Relaxed structures from a DFT study of the aqueous cleavage of the Si-Si bond of SiH(SiH3)(OH)-SiH3 (a cluster model of silicon) by OH⁻; 3 further explicit waters

They can include metastable forms and fragments. Learned potentials proposed many of the starting structures.

The reactants' complex (15 H, 5 O and 3 Si atoms, charge -1, singlet), relaxed in B3LYP-D4 in a continuum of water:
23
pbc="F F F"
O -0.059 0.014 0.454
Si 0.927 -1.004 -0.328
Si 0.018 -1.738 -2.381
Si 3.023 -0.033 -0.821
O -0.804 -0.325 2.952
O 0.735 2.527 0.771
O -2.448 0.543 -0.501
O -3.41 0.372 2.141
H -0.468 -0.204 2.01
H 1.225 -2.246 0.461
H -1.277 -2.458 -2.211
H 0.952 -2.666 -3.081
H -0.235 -0.592 -3.3
H 3.913 -1.003 -1.523
H 2.878 1.154 -1.711
H 3.742 0.422 0.403
H -0.359 0.363 3.468
H 0.864 2.877 -0.122
H 0.436 1.581 0.631
H -1.514 0.356 -0.173
H -2.411 1.439 -0.868
H -2.541 0.14 2.54
H -3.188 0.481 1.189

The products' complex (15 H, 5 O and 3 Si atoms, charge -1, singlet), relaxed in B3LYP-D4 in a continuum of water:
23
pbc="F F F"
O 0.184 -1.329 1.17
Si 1.542 -0.643 0.481
Si 2.02 1.19 1.895
Si -2.366 0.97 0.676
O 1.366 -0.214 -1.052
O 1.22 2.341 -1.67
O -0.609 -1.162 -2.452
O -1.252 -2.96 -0.525
H -1.229 1.476 -0.124
H 2.654 -1.645 0.631
H 0.937 2.215 1.882
H 3.276 1.884 1.487
H 2.206 0.78 3.319
H -3.507 1.912 0.54
H -2.785 -0.363 0.182
H -1.984 0.886 2.106
H 0.156 -0.762 -1.915
H 0.394 2.655 -1.276
H 1.262 1.366 -1.421
H -1.277 -0.462 -2.505
H -1.082 -2.364 -1.302
H -0.809 -3.794 -0.745
H -0.317 -1.978 0.618

An intermediate (15 H, 5 O and 3 Si atoms, charge -1, singlet), relaxed in B3LYP-D4 in a continuum of water:
23
pbc="F F F"
O -0.521 -1.625 -1.049
Si 0.714 -0.435 -0.317
Si -0.539 1.401 -1.126
Si 2.441 -1.208 -1.725
O 1.863 0.64 0.67
O 0.266 1.731 2.514
O -2.726 -1.405 0.432
O -2.152 0.283 2.624
H -0.674 -1.528 -2.001
H 0.42 -1.113 0.975
H -0.953 1.197 -2.548
H -1.808 1.604 -0.366
H 0.183 2.709 -1.082
H 1.958 -1.616 -3.078
H 3.114 -2.415 -1.152
H 3.525 -0.204 -1.947
H 2.321 1.321 0.155
H 0.082 2.64 2.234
H 0.905 1.374 1.832
H -2.925 -2.286 0.78
H -1.924 -1.533 -0.155
H -2.275 -0.283 1.83
H -1.296 0.75 2.5

An intermediate (15 H, 5 O and 3 Si atoms, charge -1, singlet), relaxed in B3LYP-D4 in a continuum of water:
23
pbc="F F F"
O 1.737 -1.389 1.094
Si 1.6 -1.201 -0.54
Si 2.272 0.971 -1.155
Si -1.578 1.193 -1.796
O -1.951 0.284 1.755
O 0.063 -1.507 -1.074
O 0.633 0.575 2.557
O -1.78 -2.319 0.827
H -1.344 -2.893 1.475
H 2.48 -2.251 -1.109
H 3.716 1.141 -0.819
H 2.117 1.224 -2.611
H 1.519 2.012 -0.405
H -0.92 2.429 -2.395
H -2.137 1.879 -0.544
H -2.869 1.234 -2.606
H -0.321 0.531 2.284
H -2.029 0.8 0.93
H -0.479 -0.675 -1.358
H 0.949 1.43 2.227
H 1.353 -0.67 1.667
H -1.94 -0.658 1.454
H -1.092 -2.14 0.143
